Relaxed structures from a DFT study of H on N's site at the threading screw (c-type) dislocation in GaN (P63mc)

They can include metastable forms and reference structures, such as a clean host or a free molecule. Learned potentials proposed many of the starting structures, and made any amorphous part.

The defect in the dipole's cell (Ga336HN335, charge -1, net moment 1 μB), relaxed in r2SCAN:
672
Lattice="17.5781 -19.2567 2.5678 20.6375 19.2567 -2.5087 0 0 10.3674" pbc="T T T"
N 15.396 13.29 -1.372
N 16.969 10.533 -1.327
N 23.314 10.559 -1.309
N 24.902 13.322 -1.298
N 20.141 10.55 -1.239
N 18.559 13.306 -1.181
N 21.732 13.318 -1.161
N 23.308 16.086 -0.993
Ga 13.746 8.707 -0.9
Ga 26.523 8.717 -0.908
N 20.141 16.075 -0.947
Ga 15.351 11.45 -0.782
Ga 24.919 5.984 -0.687
Ga 16.939 8.704 -0.672
Ga 23.329 8.723 -0.673
Ga 24.93 11.467 -0.741
Ga 15.337 5.956 -0.646
Ga 20.134 8.716 -0.594
Ga 18.541 11.456 -0.61
Ga 21.736 11.465 -0.597
Ga 16.95 14.201 -0.559
Ga 18.534 5.966 -0.5
Ga 21.726 5.978 -0.51
Ga 20.139 14.207 -0.456
Ga 23.331 14.215 -0.512
N 4.263 3.244 -0.254
Ga 16.941 3.217 -0.317
Ga 20.129 3.226 -0.269
Ga 23.312 3.243 -0.343
Ga 18.546 16.952 -0.239
Ga 21.723 16.96 -0.226
Ga 12.194 0.463 0.025
Ga 15.374 0.468 -0.001
Ga 18.553 0.472 0.015
Ga 21.723 0.483 0.029
Ga 24.876 0.51 0.007
N 32.883 3.206 -0.046
N 7.502 3.235 0.061
N 9.267 0.389 0.235
Ga 2.648 2.288 0.226
Ga 17 -2.285 0.33
Ga 23.38 -2.255 0.415
Ga 5.837 2.287 0.352
Ga 34.497 2.261 0.358
N 29.765 3.283 0.435
N 31.249 5.992 0.415
Ga 13.82 -2.286 0.482
N 9.053 5.958 0.512
N 28.275 -3.144 0.555
Ga 31.29 2.245 0.581
Ga 26.592 -2.172 0.672
N 10.617 8.714 0.713
N 29.653 8.724 0.702
N 29.794 -5.941 0.843
Ga 24.984 -4.992 0.815
N 8.951 -3.152 0.77
N 10.738 3.221 0.815
Ga 32.869 5.009 0.789
N 7.433 -5.932 0.908
Ga 12.241 -5.03 0.9
Ga 10.634 -2.248 0.935
Ga 9.053 2.387 0.877
Ga 7.396 5.037 0.878
N 28.058 5.941 0.883
N 12.217 5.953 0.984
N 26.485 8.722 1.048
Ga 10.649 -7.78 1.122
Ga 26.567 -7.766 1.106
N 13.788 8.706 1.055
Ga 28.152 -4.979 1.234
N 31.443 -3.2 1.18
Ga 29.723 4.977 1.222
Ga 8.985 7.787 1.163
N 15.391 11.442 1.172
N 24.902 11.49 1.215
N 5.823 -3.17 1.311
N 15.362 5.928 1.31
N 24.889 5.957 1.268
N 16.959 8.691 1.282
N 23.309 8.721 1.282
N 18.553 11.465 1.344
Ga 9.064 -4.993 1.353
N 13.789 3.144 1.448
N 26.372 3.182 1.362
Ga 10.58 5.03 1.401
N 21.711 5.955 1.444
N 20.132 8.71 1.36
N 21.727 11.478 1.357
N 16.98 14.223 1.396
N 23.315 14.248 1.443
Ga 7.479 -7.781 1.481
Ga 29.738 -7.777 1.472
N 34.559 -3.186 1.529
N 18.538 5.939 1.454
Ga 28.116 7.772 1.505
N 20.144 14.234 1.497
Ga 29.816 -2.274 1.607
H 29.412 0.261 1.588
N 16.95 3.172 1.64
N 23.249 3.198 1.612
Ga 12.159 7.796 1.552
Ga 31.35 -5.049 1.716
N 7.17 -0.376 1.66
N 20.113 3.186 1.686
Ga 13.752 10.547 1.666
Ga 26.526 10.55 1.7
N 18.557 16.99 1.715
N 21.725 16.999 1.728
Ga 5.882 -5.039 1.777
N 1.059 -0.415 1.848
N 4.182 -0.394 1.802
Ga 26.521 5.029 1.8
Ga 24.929 7.803 1.834
Ga 7.403 -2.258 1.885
N 33.039 -0.401 1.853
N 36.14 -0.422 1.912
Ga 27.669 1.81 1.897
Ga 13.744 5.034 1.879
Ga 15.341 7.79 1.852
Ga 16.95 10.53 1.905
Ga 23.336 10.555 1.922
Ga 15.371 13.259 1.862
Ga 24.934 13.309 1.93
N 12.242 0.294 1.98
N 15.395 0.398 1.955
N 18.554 0.421 1.97
N 21.706 0.427 1.985
N 24.824 0.407 1.967
Ga 18.539 7.795 2.005
Ga 21.734 7.808 2.001
Ga 20.14 10.548 1.992
Ga 18.547 13.288 2.049
N 30.009 -0.409 2.064
Ga 12.221 2.223 2.061
Ga 16.939 5.047 2.107
Ga 23.323 5.067 2.079
Ga 21.739 13.299 2.069
N 18.634 -16.02 2.241
Ga 4.261 -2.284 2.184
Ga 32.953 -2.3 2.166
N 2.637 2.352 2.183
Ga 20.132 5.056 2.168
Ga 23.331 16.052 2.234
N 15.437 -16.027 2.283
N 17.002 -2.337 2.285
N 20.185 -2.33 2.276
Ga 8.808 0.343 2.308
Ga 15.365 2.291 2.326
Ga 24.824 2.315 2.284
N 34.48 2.338 2.322
N 5.815 2.38 2.301
Ga 20.137 16.04 2.282
N 13.828 -2.362 2.434
N 23.376 -2.333 2.374
Ga 18.536 2.303 2.407
Ga 21.7 2.31 2.407
N 17.015 -13.288 2.488
N 20.222 -13.281 2.506
N 18.604 -5.074 2.492
N 13.805 -13.291 2.62
N 18.612 -10.549 2.602
N 17.009 -7.815 2.627
N 20.209 -7.809 2.624
N 15.413 -5.082 2.582
N 21.798 -5.07 2.552
N 26.599 -2.359 2.649
Ga 2.624 0.462 2.586
Ga 5.729 0.473 2.582
N 31.267 2.378 2.578
N 23.431 -13.284 2.695
N 15.407 -10.554 2.668
N 21.817 -10.544 2.689
Ga 16.983 -0.454 2.708
Ga 20.139 -0.448 2.717
Ga 34.575 0.442 2.68
Ga 31.581 0.52 2.707
Ga 37.699 0.454 2.661
N 32.855 5.077 2.75
Ga 17.04 -16.974 2.789
N 13.813 -7.816 2.782
N 23.409 -7.802 2.772
N 24.993 -5.06 2.77
Ga 13.834 -0.461 2.757
Ga 23.283 -0.441 2.76
N 8.967 2.27 2.832
N 7.426 5.064 2.832
N 12.207 -10.532 2.88
N 25.016 -10.544 2.93
N 12.228 -5.095 2.853
N 10.677 -2.423 2.895
Ga 26.412 -0.448 2.857
Ga 18.615 -14.22 3.05
Ga 18.599 -3.206 2.988
Ga 21.776 -3.198 3.037
Ga 4.213 3.215 2.973
Ga 15.425 -14.229 3.1
Ga 21.8 -14.217 3.146
N 10.607 -7.777 3.08
N 26.598 -7.793 3.062
Ga 15.434 -3.214 3.069
Ga 10.714 -0.538 3.11
N 9.031 7.774 3.121
Ga 17.017 -11.474 3.225
Ga 20.204 -11.465 3.239
Ga 17.02 -5.966 3.205
Ga 20.198 -5.956 3.194
N 28.186 -5.058 3.19
Ga 24.964 -3.181 3.23
Ga 32.884 3.201 3.176
N 29.628 4.99 3.195
Ga 15.427 -8.726 3.331
Ga 18.61 -8.715 3.257
Ga 21.794 -8.707 3.333
Ga 23.378 -5.946 3.334
N 9.009 -4.996 3.314
Ga 7.383 3.183 3.273
Ga 13.827 -11.477 3.359
Ga 23.386 -11.463 3.41
N 7.432 -7.761 3.439
N 29.782 -7.789 3.429
Ga 13.849 -5.98 3.377
Ga 12.297 -3.247 3.361
N 10.625 4.976 3.363
N 29.89 -2.538 3.541
N 12.201 7.761 3.51
N 28.067 7.774 3.464
Ga 10.655 -11.472 3.64
Ga 12.239 -8.711 3.551
Ga 24.972 -8.706 3.557
Ga 26.546 -5.946 3.641
Ga 31.276 5.915 3.634
N 13.786 10.539 3.623
Ga 10.652 -5.944 3.715
N 31.419 -5.092 3.666
N 5.848 -4.985 3.736
Ga 29.602 3.127 3.709
Ga 8.979 5.933 3.736
N 26.489 10.551 3.656
Ga 28.148 -3.224 3.77
N 7.433 -2.174 3.844
N 27.923 2.156 3.767
N 13.789 4.991 3.837
N 26.452 5.019 3.753
N 15.371 7.771 3.808
N 24.893 7.793 3.789
N 15.377 13.309 3.815
Ga 9.061 -8.711 3.878
Ga 28.147 -8.703 3.892
Ga 10.571 8.711 3.94
Ga 29.699 8.698 3.927
N 16.963 10.54 3.858
N 20.139 10.553 3.945
N 23.314 10.557 3.876
N 24.901 13.32 3.886
Ga 9.08 -3.173 3.976
Ga 29.76 -0.681 4.045
N 12.237 2.178 4.007
Ga 10.564 3.143 4.008
N 23.294 5.036 4.034
N 18.547 7.784 3.958
N 21.72 7.795 3.954
N 18.55 13.314 4.004
N 21.728 13.32 4.024
Ga 29.74 -5.953 4.064
Ga 7.479 -5.942 4.136
N 32.981 -2.274 4.118
N 4.263 -2.235 4.141
N 16.957 5.017 4.062
N 20.128 5.03 4.122
Ga 28.109 5.936 4.103
N 24.832 2.261 4.236
Ga 12.15 5.94 4.212
N 20.127 16.08 4.238
N 23.303 16.087 4.191
N 15.371 2.249 4.28
Ga 13.746 8.709 4.283
Ga 26.526 8.708 4.274
Ga 31.379 -3.304 4.435
N 18.54 2.266 4.361
N 21.701 2.274 4.361
Ga 15.344 11.461 4.402
Ga 24.931 11.464 4.443
Ga 5.902 -3.183 4.536
N 2.661 0.502 4.538
N 5.859 0.537 4.515
Ga 26.483 3.22 4.527
Ga 15.337 5.957 4.537
Ga 24.923 5.972 4.495
Ga 16.938 8.709 4.512
Ga 23.332 8.719 4.511
N 34.524 0.478 4.635
N 37.696 0.491 4.615
Ga 20.134 8.717 4.59
Ga 18.537 11.461 4.574
Ga 21.735 11.465 4.587
Ga 16.938 14.212 4.624
N 17.032 -16.917 4.747
N 13.768 -0.511 4.713
N 16.96 -0.492 4.663
N 20.131 -0.486 4.671
N 23.278 -0.485 4.714
N 31.345 0.416 4.654
Ga 13.735 3.205 4.671
Ga 18.533 5.967 4.683
Ga 21.727 5.977 4.673
Ga 20.134 14.21 4.727
Ga 23.329 14.215 4.672
Ga 34.527 -3.228 4.754
N 26.339 -0.526 4.817
Ga 23.304 3.241 4.85
N 18.586 -3.23 4.943
Ga 7.512 -0.406 4.9
Ga 27.99 0.421 4.911
N 4.261 3.245 4.931
Ga 16.939 3.218 4.868
Ga 20.125 3.228 4.918
Ga 18.526 16.956 4.946
N 18.615 -14.172 5.005
N 15.384 -3.236 5.025
N 21.786 -3.227 4.993
Ga 4.269 -0.452 5.037
Ga 21.714 16.961 4.957
N 15.417 -14.178 5.057
N 21.809 -14.163 5.1
N 20.204 -5.966 5.148
Ga 1.074 -0.463 5.08
Ga 32.92 -0.504 5.103
Ga 36.109 -0.476 5.147
N 10.465 -0.408 5.089
N 32.827 3.212 5.136
N 17.01 -11.441 5.179
N 20.213 -11.436 5.192
N 18.609 -8.704 5.21
N 17 -5.97 5.159
N 24.992 -3.229 5.192
Ga 12.193 0.463 5.21
Ga 15.372 0.468 5.184
Ga 18.548 0.472 5.202
Ga 21.708 0.484 5.219
Ga 24.839 0.513 5.23
N 7.501 3.236 5.245
N 13.807 -11.445 5.315
N 15.404 -8.708 5.285
N 21.813 -8.703 5.288
N 13.793 -5.968 5.333
N 23.41 -5.965 5.292
N 12.163 -3.212 5.325
N 23.414 -11.444 5.365
N 9.266 0.389 5.42
Ga 2.644 2.289 5.41
Ga 15.436 -16.056 5.513
Ga 18.618 -16.047 5.47
N 12.198 -8.709 5.507
N 25.015 -8.71 5.514
Ga 16.996 -2.286 5.514
Ga 20.179 -2.28 5.506
Ga 5.835 2.288 5.536
Ga 34.468 2.265 5.539
N 10.605 -11.475 5.598
N 26.613 -5.948 5.603
Ga 23.362 -2.267 5.598
N 31.23 5.958 5.592
Ga 17.016 -13.302 5.717
Ga 20.2 -13.293 5.736
N 10.589 -5.943 5.674
Ga 18.602 -5.037 5.722
N 28.223 -3.154 5.733
Ga 13.818 -2.287 5.667
N 29.563 3.188 5.708
N 9.053 5.96 5.696
Ga 13.83 -13.308 5.845
Ga 18.607 -10.545 5.832
N 9.019 -8.711 5.835
Ga 15.42 -5.043 5.813
Ga 21.788 -5.029 5.783
Ga 31.25 2.236 5.754
Ga 23.381 -13.296 5.922
Ga 15.421 -10.553 5.897
Ga 21.794 -10.54 5.919
N 28.195 -8.717 5.85
Ga 17.014 -7.796 5.858
Ga 20.2 -7.788 5.854
Ga 26.526 -2.24 5.877
N 10.618 8.717 5.897
N 29.651 8.721 5.884
Ga 13.828 -7.8 6.013
Ga 23.386 -7.782 6.003
N 29.783 -5.939 6.023
Ga 24.967 -5.015 6.005
N 8.949 -3.153 5.955
N 10.739 3.221 6
Ga 32.867 5.009 5.986
Ga 12.232 -10.56 6.107
N 7.432 -5.935 6.092
Ga 12.239 -5.032 6.085
Ga 10.632 -2.25 6.12
Ga 9.052 2.388 6.061
Ga 7.396 5.038 6.062
N 28.046 5.958 6.055
Ga 24.979 -10.545 6.158
N 12.218 5.954 6.168
N 13.788 8.708 6.239
N 26.483 8.724 6.23
Ga 10.647 -7.784 6.306
Ga 26.565 -7.771 6.29
Ga 8.986 7.789 6.347
Ga 28.144 -4.979 6.414
N 31.366 -3.152 6.374
Ga 29.703 5.003 6.397
N 24.891 5.952 6.449
N 15.389 11.45 6.355
N 24.901 11.49 6.398
Ga 9.063 -4.995 6.537
N 5.82 -3.171 6.495
N 26.468 3.171 6.475
N 15.364 5.928 6.494
N 16.959 8.693 6.466
N 20.134 8.707 6.544
N 23.31 8.718 6.464
N 18.554 11.464 6.527
N 21.727 11.477 6.54
N 13.792 3.143 6.632
Ga 10.58 5.031 6.584
N 18.542 5.937 6.638
N 21.719 5.948 6.628
N 16.983 14.225 6.577
N 23.316 14.247 6.626
Ga 7.479 -7.785 6.665
Ga 29.735 -7.774 6.655
N 34.526 -3.17 6.711
Ga 12.16 7.797 6.736
Ga 28.113 7.781 6.694
N 20.146 14.232 6.68
Ga 29.725 -2.177 6.775
N 7.167 -0.377 6.844
N 16.959 3.17 6.825
N 23.315 3.184 6.805
Ga 31.323 -5.023 6.897
N 28.237 0.361 6.894
N 20.136 3.182 6.872
Ga 13.753 10.548 6.85
Ga 26.525 10.552 6.884
N 18.566 16.989 6.898
N 21.729 16.998 6.911
Ga 5.881 -5.04 6.961
N 1.041 -0.413 7.033
N 4.176 -0.394 6.987
Ga 28.122 2.309 6.953
Ga 26.524 5.041 6.966
Ga 15.342 7.79 7.036
Ga 24.93 7.802 7.018
Ga 15.369 13.269 7.042
Ga 7.401 -2.259 7.069
N 32.899 -0.379 7.063
N 36.09 -0.415 7.101
N 15.402 0.398 7.139
Ga 13.745 5.034 7.063
Ga 16.949 10.533 7.087
Ga 23.336 10.553 7.105
Ga 24.935 13.309 7.114
N 12.245 0.294 7.164
N 18.572 0.42 7.156
N 21.753 0.426 7.173
N 24.957 0.421 7.187
Ga 12.224 2.222 7.245
Ga 18.54 7.794 7.188
Ga 21.736 7.803 7.184
Ga 20.141 10.546 7.175
Ga 18.548 13.287 7.232
N 29.526 -0.267 7.268
Ga 16.942 5.046 7.291
Ga 23.331 5.06 7.266
Ga 21.741 13.297 7.252
N 18.627 -16.02 7.426
Ga 4.257 -2.284 7.368
Ga 32.909 -2.289 7.355
N 2.633 2.351 7.366
Ga 20.137 5.054 7.353
Ga 23.334 16.051 7.418
N 15.417 -16.028 7.469
N 17.007 -2.337 7.469
N 20.197 -2.326 7.461
Ga 8.807 0.342 7.492
Ga 15.371 2.291 7.511
Ga 24.937 2.325 7.477
N 34.464 2.344 7.496
N 5.813 2.38 7.485
Ga 20.143 16.038 7.465
N 13.83 -2.362 7.618
N 23.401 -2.32 7.555
Ga 18.551 2.302 7.591
Ga 21.739 2.311 7.59
N 17.011 -13.289 7.672
N 20.221 -13.281 7.691
N 18.607 -5.072 7.676
N 21.806 -5.06 7.738
N 31.25 2.43 7.733
N 13.796 -13.295 7.804
N 18.612 -10.548 7.786
N 17.009 -7.815 7.811
N 20.212 -7.805 7.808
N 15.414 -5.082 7.766
N 26.638 -2.314 7.849
Ga 2.614 0.461 7.768
Ga 5.725 0.473 7.766
Ga 37.673 0.453 7.843
N 23.431 -13.282 7.879
N 15.405 -10.556 7.851
N 21.819 -10.54 7.874
Ga 13.838 -0.461 7.94
Ga 16.994 -0.453 7.892
Ga 20.168 -0.444 7.901
Ga 23.358 -0.426 7.938
Ga 34.501 0.448 7.86
Ga 31.367 0.552 7.854
N 32.853 5.083 7.941
Ga 17.029 -16.973 7.973
N 13.811 -7.82 7.966
N 23.414 -7.791 7.958
N 12.229 -5.095 8.037
N 25.007 -5.034 7.962
Ga 26.599 -0.39 7.989
N 8.966 2.27 8.015
N 7.425 5.064 8.015
N 12.199 -10.544 8.063
N 25.018 -10.539 8.114
N 10.678 -2.424 8.079
Ga 18.613 -14.22 8.234
N 26.603 -7.781 8.247
Ga 18.607 -3.202 8.172
Ga 21.796 -3.185 8.221
Ga 4.211 3.215 8.156
Ga 15.42 -14.229 8.286
Ga 21.799 -14.216 8.33
N 10.607 -7.779 8.263
Ga 15.437 -3.213 8.252
Ga 10.715 -0.538 8.292
N 29.634 5.086 8.34
N 9.031 7.775 8.305
Ga 17.017 -11.473 8.409
Ga 20.204 -11.463 8.423
Ga 18.612 -8.713 8.44
Ga 17.023 -5.964 8.388
Ga 20.204 -5.95 8.377
N 28.205 -5.034 8.376
Ga 24.999 -3.147 8.422
Ga 32.884 3.198 8.367
Ga 13.825 -11.479 8.544
Ga 15.428 -8.727 8.515
Ga 21.798 -8.701 8.517
Ga 23.39 -5.932 8.52
N 9.01 -4.998 8.498
Ga 12.299 -3.247 8.545
Ga 7.381 3.183 8.457
N 10.625 4.976 8.546
Ga 23.387 -11.46 8.594
N 7.433 -7.762 8.622
N 29.784 -7.782 8.613
Ga 13.849 -5.981 8.56
Ga 12.236 -8.716 8.733
Ga 24.977 -8.698 8.741
N 29.923 -2.412 8.744
N 12.2 7.761 8.694
N 28.064 7.794 8.652
Ga 10.646 -11.483 8.821
Ga 26.56 -5.93 8.825
N 31.414 -5.067 8.846
Ga 31.284 5.951 8.829
N 13.788 10.536 8.806
N 26.488 10.558 8.84
Ga 10.653 -5.946 8.898
N 5.849 -4.986 8.919
N 27.955 2.348 8.882
Ga 29.682 3.259 8.947
N 26.445 5.047 8.926
Ga 8.979 5.934 8.92
Ga 28.197 -3.2 8.953
N 7.434 -2.175 9.028
N 13.789 4.991 9.021
N 15.371 7.769 8.992
N 24.89 7.803 8.972
Ga 9.062 -8.712 9.062
Ga 28.149 -8.699 9.076
N 18.548 7.781 9.141
N 21.72 7.795 9.137
Ga 10.571 8.711 9.124
Ga 29.702 8.708 9.112
Ga 9.081 -3.174 9.159
N 12.237 2.179 9.19
Ga 10.563 3.143 9.191
N 16.957 5.016 9.245
N 23.292 5.041 9.219
Ga 7.48 -5.942 9.319
Ga 29.748 -5.949 9.253
N 33.006 -2.266 9.3
N 4.266 -2.236 9.324
N 20.128 5.029 9.306
Ga 28.108 5.957 9.291
Ga 29.692 -0.601 9.373
N 24.862 2.29 9.423
Ga 12.15 5.94 9.395
N 15.371 2.249 9.464
N 18.542 2.266 9.544
N 21.708 2.274 9.54
Ga 31.395 -3.275 9.61
Ga 5.904 -3.184 9.719
N 2.665 0.502 9.72
N 5.861 0.536 9.697
N 16.964 -0.492 9.845
N 31.353 0.429 9.81
N 34.539 0.485 9.805
N 37.704 0.492 9.794
Ga 26.508 3.268 9.763
N 17.024 -16.918 9.929
Ga 34.539 -3.228 9.94
N 13.769 -0.51 9.896
N 20.14 -0.484 9.853
N 23.298 -0.48 9.883
N 26.459 -0.416 9.948
Ga 13.735 3.204 9.854
N 18.592 -3.228 10.126
Ga 7.514 -0.407 10.083
N 15.414 -14.179 10.241
N 18.614 -14.173 10.188
N 15.387 -3.234 10.208
N 21.801 -3.219 10.177
Ga 4.272 -0.453 10.22
Ga 28.025 0.776 10.158
N 21.809 -14.164 10.283
N 17.003 -5.969 10.342
N 20.21 -5.962 10.332
Ga 1.078 -0.464 10.261
Ga 32.93 -0.492 10.258
Ga 36.116 -0.475 10.323
N 10.467 -0.408 10.271
N 17.012 -11.442 10.362
N 20.214 -11.434 10.376
N 18.611 -8.702 10.393
N 25.035 -3.184 10.382
N 13.809 -11.442 10.499
N 23.415 -11.442 10.548
N 15.406 -8.706 10.468
N 21.818 -8.697 10.471
N 13.796 -5.965 10.516
N 23.424 -5.949 10.476
N 12.165 -3.21 10.508
Ga 15.429 -16.06 10.694
Ga 18.613 -16.049 10.653
N 12.202 -8.7 10.689
N 25.018 -8.706 10.698
Ga 20.187 -2.278 10.687
N 10.614 -11.45 10.776
N 26.624 -5.939 10.784
Ga 17.015 -13.303 10.901
Ga 20.199 -13.293 10.919
N 10.591 -5.94 10.858
Ga 18.606 -5.036 10.905
Ga 13.831 -13.305 11.032
Ga 18.608 -10.545 11.016
N 9.02 -8.703 11.018
N 28.196 -8.715 11.034
Ga 17.016 -7.794 11.041
Ga 20.203 -7.785 11.038
Ga 15.422 -5.041 10.996
Ga 21.794 -5.024 10.965
Ga 23.38 -13.296 11.105
Ga 15.423 -10.551 11.081
Ga 21.795 -10.537 11.102
Ga 13.832 -7.796 11.196
Ga 23.391 -7.774 11.185
Ga 12.239 -10.548 11.292
Ga 24.979 -10.543 11.341
